Relaxed surfaces of CuAl6Fe2Pd3 (P4/mmm)

Miller indices refer to the conventional cell with roughly a = 3.0 Å, c = 17.7 Å. A slab's termination, or an adsorbate's site, needn't be the most stable one. Unless it was free, the lattice is the bulk crystal's, which may come from another functional.

A (001) slab (12 Al, 2 Cu, 4 Fe and 6 Pd atoms), relaxed in r2SCAN with the first 10 atoms held:
24
Lattice="4.1816 0 0 0 4.1816 0 0 0 30.9194" pbc="T T F"
Pd 0 0 13.014
Pd 2.091 2.091 13.014
Al 2.091 0 14.621
Al 0 2.091 14.621
Pd 0 0 16.224
Pd 2.091 2.091 16.224
Al 2.091 0 17.827
Al 0 2.091 17.827
Pd 0 0 19.434
Pd 2.091 2.091 19.434
Cu 0 0 7.204
Cu 2.091 2.091 7.204
Al 2.091 0 8.605
Al 0 2.091 8.605
Fe 0 0 10.001
Fe 2.091 2.091 10.001
Al 2.091 0 11.361
Al 0 2.091 11.361
Al 2.091 0 21.05
Al 0 2.091 21.05
Fe 0 0 22.506
Fe 2.091 2.091 22.506
Al 2.091 0 23.725
Al 0 2.091 23.725

A (001) slab (12 Al, 2 Cu, 4 Fe and 6 Pd atoms), relaxed in r2SCAN with the first 10 atoms held:
24
Lattice="4.1816 0 0 0 4.1816 0 0 0 30.8029" pbc="T T F"
Al 2.091 0 12.897
Al 0 2.091 12.897
Fe 0 0 14.222
Fe 2.091 2.091 14.222
Al 2.091 0 15.598
Al 0 2.091 15.598
Pd 0 0 17.243
Pd 2.091 2.091 17.243
Al 2.091 0 18.85
Al 0 2.091 18.85
Al 2.091 0 7.226
Al 0 2.091 7.226
Fe 0 0 8.457
Fe 2.091 2.091 8.457
Al 2.091 0 9.884
Al 0 2.091 9.884
Cu 0 0 11.375
Cu 2.091 2.091 11.375
Pd 0 0 20.374
Pd 2.091 2.091 20.374
Al 2.091 0 22.094
Al 0 2.091 22.094
Pd 0 0 23.493
Pd 2.091 2.091 23.493

A (106) slab (60 Al, 10 Cu, 20 Fe and 30 Pd atoms), relaxed in r2SCAN:
120
Lattice="5.9137 0 0 2.9568 25.3933 0 0 0 23.1796" pbc="T T F"
Al 1.496 2.182 7.223
Al 4.453 2.182 7.223
Al 1.483 6.537 7.156
Al 4.44 6.537 7.156
Al 1.48 10.868 7.158
Al 4.437 10.868 7.158
Pd 2.962 4.374 7.313
Pd 5.919 4.374 7.313
Pd 2.958 8.714 7.262
Pd 5.915 8.714 7.262
Al 4.436 19.23 7.328
Al 7.393 19.23 7.328
Fe 0.058 0.087 7.356
Fe 3.015 0.087 7.356
Pd 2.958 12.988 7.424
Pd 5.915 12.988 7.424
Al 4.438 15.147 7.447
Al 7.395 15.147 7.447
Fe 2.959 17.204 7.477
Fe 5.916 17.204 7.477
Al 4.455 23.386 7.524
Al 7.412 23.386 7.524
Cu 2.96 21.275 7.589
Cu 5.917 21.275 7.589
Al 1.483 8.725 9.305
Al 4.439 8.725 9.305
Al 1.48 4.389 9.369
Al 4.437 4.389 9.369
Al 1.46 0.007 9.473
Al 4.417 0.007 9.473
Pd 2.959 2.211 9.504
Pd 5.916 2.211 9.504
Pd 2.96 6.567 9.459
Pd 5.916 6.567 9.459
Pd 2.96 10.881 9.46
Pd 5.917 10.881 9.46
Al 4.437 13.11 9.525
Al 7.394 13.11 9.525
Fe 2.958 15.144 9.513
Fe 5.915 15.144 9.513
Al 4.435 17.118 9.503
Al 7.392 17.118 9.503
Fe 2.957 23.396 9.545
Fe 5.913 23.396 9.545
Cu 2.958 19.24 9.552
Cu 5.915 19.24 9.552
Al 4.435 21.383 9.636
Al 7.392 21.383 9.636
Pd 2.964 8.766 11.488
Pd 5.921 8.766 11.488
Fe 2.958 12.996 11.549
Fe 5.915 12.996 11.549
Al 4.436 14.986 11.499
Al 7.393 14.986 11.499
Al 1.477 2.267 11.614
Al 4.433 2.267 11.614
Pd 2.957 4.434 11.59
Pd 5.914 4.434 11.59
Al 1.48 6.6 11.566
Al 4.437 6.6 11.566
Al 1.482 10.975 11.628
Al 4.438 10.975 11.628
Cu 2.957 17.13 11.59
Cu 5.914 17.13 11.59
Fe 2.955 21.265 11.631
Fe 5.912 21.265 11.631
Al 4.432 23.285 11.552
Al 7.389 23.285 11.552
Pd 2.949 0.101 11.692
Pd 5.906 0.101 11.692
Al 4.435 19.274 11.681
Al 7.392 19.274 11.681
Al 4.435 12.877 13.544
Al 7.392 12.877 13.544
Fe 2.957 10.865 13.635
Fe 5.914 10.865 13.635
Cu 2.956 15.02 13.627
Cu 5.913 15.02 13.627
Pd 2.954 2.3 13.721
Pd 5.911 2.3 13.721
Pd 2.955 6.656 13.676
Pd 5.911 6.656 13.676
Al 1.497 8.86 13.707
Al 4.454 8.86 13.707
Al 4.435 17.142 13.676
Al 7.392 17.142 13.676
Fe 2.956 19.116 13.667
Fe 5.913 19.116 13.667
Al 4.434 21.15 13.654
Al 7.391 21.15 13.654
Pd 2.953 23.38 13.72
Pd 5.91 23.38 13.72
Al 1.477 4.478 13.811
Al 4.433 4.478 13.811
Al 1.474 0.142 13.875
Al 4.431 0.142 13.875
Cu 2.953 12.986 15.59
Cu 5.91 12.986 15.59
Al 1.458 10.874 15.656
Al 4.415 10.874 15.656
Fe 2.954 17.056 15.702
Fe 5.911 17.056 15.702
Al 4.433 19.113 15.733
Al 7.39 19.113 15.733
Fe 2.899 8.78 15.823
Fe 5.856 8.78 15.823
Pd 2.955 21.272 15.755
Pd 5.912 21.272 15.755
Pd 2.955 0.153 15.918
Pd 5.912 0.153 15.918
Pd 2.951 4.493 15.866
Pd 5.908 4.493 15.866
Al 4.435 15.03 15.852
Al 7.392 15.03 15.852
Al 1.474 2.33 16.024
Al 4.431 2.33 16.024
Al 1.461 6.685 15.957
Al 4.418 6.685 15.957
Al 4.434 23.392 16.022
Al 7.39 23.392 16.022

A (110) slab (60 Al, 10 Cu, 20 Fe and 30 Pd atoms), relaxed in r2SCAN:
120
Lattice="4.1816 0 0 0 36.336 0 0 0 22.6432" pbc="T T F"
Al 2.091 7.508 7.016
Al 2.091 10.66 7.016
Al 2.091 25.676 7.016
Al 2.091 28.828 7.016
Al 2.091 1.45 7.143
Al 2.091 4.4 7.115
Al 2.091 13.768 7.115
Al 2.091 16.718 7.143
Al 2.091 19.618 7.143
Al 2.091 22.568 7.115
Al 2.091 31.936 7.115
Al 2.091 34.886 7.143
Cu 0 0 7.162
Fe 0 2.928 7.151
Pd 0 5.992 7.166
Pd 0 9.084 7.156
Pd 0 12.176 7.166
Fe 0 15.24 7.151
Cu 0 18.168 7.162
Fe 0 21.096 7.151
Pd 0 24.16 7.166
Pd 0 27.252 7.156
Pd 0 30.344 7.166
Fe 0 33.408 7.151
Fe 2.091 2.895 9.212
Al 0 4.322 9.213
Al 0 7.512 9.176
Al 0 10.656 9.176
Al 0 13.846 9.213
Fe 2.091 15.273 9.212
Fe 2.091 21.063 9.212
Al 0 22.49 9.213
Al 0 25.68 9.176
Al 0 28.824 9.176
Al 0 32.014 9.213
Fe 2.091 33.441 9.212
Cu 2.091 0 9.304
Al 0 1.522 9.255
Pd 2.091 5.936 9.279
Pd 2.091 9.084 9.26
Pd 2.091 12.232 9.279
Al 0 16.646 9.255
Cu 2.091 18.168 9.304
Al 0 19.69 9.255
Pd 2.091 24.104 9.279
Pd 2.091 27.252 9.26
Pd 2.091 30.4 9.279
Al 0 34.814 9.255
Cu 0 0 11.322
Al 2.091 1.565 11.322
Fe 0 2.906 11.322
Al 2.091 4.273 11.322
Pd 0 5.921 11.322
Al 2.091 7.51 11.322
Pd 0 9.084 11.322
Al 2.091 10.658 11.322
Pd 0 12.247 11.322
Al 2.091 13.895 11.322
Fe 0 15.262 11.322
Al 2.091 16.603 11.322
Cu 0 18.168 11.322
Al 2.091 19.733 11.322
Fe 0 21.074 11.322
Al 2.091 22.441 11.322
Pd 0 24.089 11.322
Al 2.091 25.678 11.322
Pd 0 27.252 11.322
Al 2.091 28.826 11.322
Pd 0 30.415 11.322
Al 2.091 32.063 11.322
Fe 0 33.43 11.322
Al 2.091 34.771 11.322
Cu 2.091 0 13.34
Cu 2.091 18.168 13.34
Al 0 1.522 13.388
Fe 2.091 2.895 13.431
Al 0 4.322 13.43
Pd 2.091 5.936 13.364
Pd 2.091 9.084 13.383
Pd 2.091 12.232 13.364
Al 0 13.846 13.43
Fe 2.091 15.273 13.431
Al 0 16.646 13.388
Al 0 19.69 13.388
Fe 2.091 21.063 13.431
Al 0 22.49 13.43
Pd 2.091 24.104 13.364
Pd 2.091 27.252 13.383
Pd 2.091 30.4 13.364
Al 0 32.014 13.43
Fe 2.091 33.441 13.431
Al 0 34.814 13.388
Al 0 7.512 13.467
Al 0 10.656 13.467
Al 0 25.68 13.467
Al 0 28.824 13.467
Cu 0 0 15.481
Al 2.091 1.45 15.5
Fe 0 2.928 15.492
Al 2.091 4.4 15.529
Pd 0 5.992 15.477
Pd 0 9.084 15.487
Pd 0 12.176 15.477
Al 2.091 13.768 15.529
Fe 0 15.24 15.492
Al 2.091 16.718 15.5
Cu 0 18.168 15.481
Al 2.091 19.618 15.5
Fe 0 21.096 15.492
Al 2.091 22.568 15.529
Pd 0 24.16 15.477
Pd 0 27.252 15.487
Pd 0 30.344 15.477
Al 2.091 31.936 15.529
Fe 0 33.408 15.492
Al 2.091 34.886 15.5
Al 2.091 7.508 15.627
Al 2.091 10.66 15.627
Al 2.091 25.676 15.627
Al 2.091 28.828 15.627

A (111) slab (36 Al, 6 Cu, 12 Fe and 18 Pd atoms, net moment 0.2 μB), relaxed in r2SCAN with the first 26 atoms held:
72
Lattice="4.1816 0 0 -2.0908 18.2879 0 0 0 26.5593" pbc="T T F"
Al 2.091 6.954 11.111
Pd 0 8.546 11.294
Al 2.091 10.138 11.477
Pd 0 11.735 11.661
Al 2.091 13.37 11.849
Fe 0 14.737 12.007
Al 2.091 16.052 12.158
Cu 0 17.571 12.333
Al 0 0.802 12.507
Fe 2.091 2.117 12.659
Al 0 3.484 12.816
Pd 2.091 5.118 13.004
Al 0 6.715 13.188
Pd 2.091 8.307 13.371
Al 0 9.899 13.554
Pd 2.091 11.496 13.738
Al 0 13.131 13.926
Fe 2.091 14.498 14.084
Al 0 15.813 14.235
Cu 2.091 17.332 14.41
Al 2.091 0.562 14.585
Fe 0 1.878 14.736
Al 2.091 3.245 14.893
Pd 0 4.879 15.081
Al 2.091 6.476 15.265
Pd 0 8.068 15.448
Pd 0 9.287 7.32
Al 2.091 10.687 7.312
Pd 0 12.224 7.591
Al 2.091 13.738 7.638
Fe -0.001 15.177 7.868
Al 2.089 16.624 8.008
Cu -0.001 18.047 8.174
Al -0.001 1.189 8.335
Fe 2.09 2.627 8.526
Al -0.001 4.089 8.642
Pd 2.091 5.609 8.926
Al 0 7.184 8.861
Pd 2.091 8.683 9.203
Al 0 10.388 9.438
Pd 2.091 11.952 9.655
Al 0 13.571 9.78
Fe 2.09 14.972 9.913
Al -0.001 16.326 10.098
Cu 2.09 17.806 10.32
Al 2.09 1.012 10.438
Fe -0.001 2.376 10.561
Al 2.09 3.771 10.755
Pd 0 5.4 10.959
Al 2.091 9.647 15.658
Pd 0 11.215 15.772
Al 2.092 12.832 16
Fe 0.001 14.231 16.181
Al 2.091 15.596 16.305
Cu 0.001 17.091 16.424
Al 0.001 0.285 16.643
Fe 2.091 1.646 16.835
Al 0 3.044 16.96
Pd 2.091 4.651 17.053
Al 0 6.345 17.466
Pd 2.091 7.856 17.564
Al 0 9.403 17.825
Pd 2.091 10.959 17.834
Al 0.001 12.499 18.096
Fe 2.092 13.964 18.221
Al 0.001 15.413 18.405
Cu 2.092 16.848 18.566
Al 0.002 18.268 18.736
Fe 0.001 1.429 18.876
Al 2.091 2.866 19.11
Pd 0 4.417 19.121
Al 2.091 5.876 19.296
